Relaxed structures from a DFT study of a free-standing 0.67 nm thick (111) film of Ir (Fm-3m); 3 atomic layers, with 7.8 H atoms/nm² adsorbed in an ordered layer on the top face

They can include metastable forms, forms that only their symmetry keeps from distorting, and reference structures, such as a clean host or a free molecule. Many lattices were held, and may come from another functional.

A film (1 H and 6 Ir atoms), relaxed in PBEsol:
7
Lattice="4.0861 2.3591 0 -1.362 2.3591 0 0 0 19.4" pbc="T T F"
Ir -0.006 1.571 7.524
Ir 2.745 1.587 7.502
Ir 1.37 0.794 9.66
Ir 2.727 3.15 9.685
Ir 1.36 2.361 11.801
Ir 0.007 0.008 11.863
H 0.003 0.014 13.462

A film (1 H and 6 Ir atoms), relaxed in PBEsol:
7
Lattice="4.0861 2.3591 0 -1.362 2.3591 0 0 0 19.4" pbc="T T F"
Ir -0.039 1.615 7.492
Ir 2.667 1.604 7.483
Ir 1.308 0.818 9.643
Ir 2.671 3.177 9.623
Ir 1.323 2.393 11.848
Ir 4.003 2.37 11.786
H 1.38 0.85 12.869

A film (1 H and 6 Ir atoms), relaxed in PBEsol:
7
Lattice="4.0861 2.3591 0 -1.362 2.3591 0 0 0 19.4" pbc="T T F"
Ir 0.007 1.581 7.448
Ir 2.73 1.58 7.446
Ir 1.373 0.797 9.606
Ir 2.736 3.157 9.591
Ir 0.028 0.021 11.753
Ir 1.355 2.36 11.789
H 2.702 1.563 12.825

A film (1 H and 6 Ir atoms), relaxed in r2SCAN:
7
Lattice="4.0861 2.3591 0 -1.362 2.3591 0 0 0 19.4" pbc="T T F"
Ir -0.043 1.478 7.447
Ir 1.29 3.82 7.465
Ir -0.058 3.042 9.646
Ir 2.666 3.042 9.615
Ir 2.655 4.608 11.768
Ir 1.304 2.255 11.852
H 1.298 2.252 13.443

A film (1 H and 6 Ir atoms), relaxed in PBEsol:
7
Lattice="4.0861 2.3591 0 -1.362 2.3591 0 0 0 19.4" pbc="T T F"
Ir 0.018 1.605 7.49
Ir 2.717 1.59 7.489
Ir 2.742 3.177 9.624
Ir 1.379 0.818 9.661
Ir 0.019 0.032 11.769
Ir 1.388 2.396 11.862
H 2.103 1.236 13.045

A film (1 H and 6 Ir atoms), relaxed in r2SCAN:
7
Lattice="4.0861 2.3591 0 -1.362 2.3591 0 0 0 19.4" pbc="T T F"
Ir 0.021 1.607 7.475
Ir 2.716 1.59 7.469
Ir 2.741 3.177 9.61
Ir 1.382 0.819 9.669
Ir 0.012 0.029 11.77
Ir 1.384 2.393 11.885
H 2.11 1.24 13.061
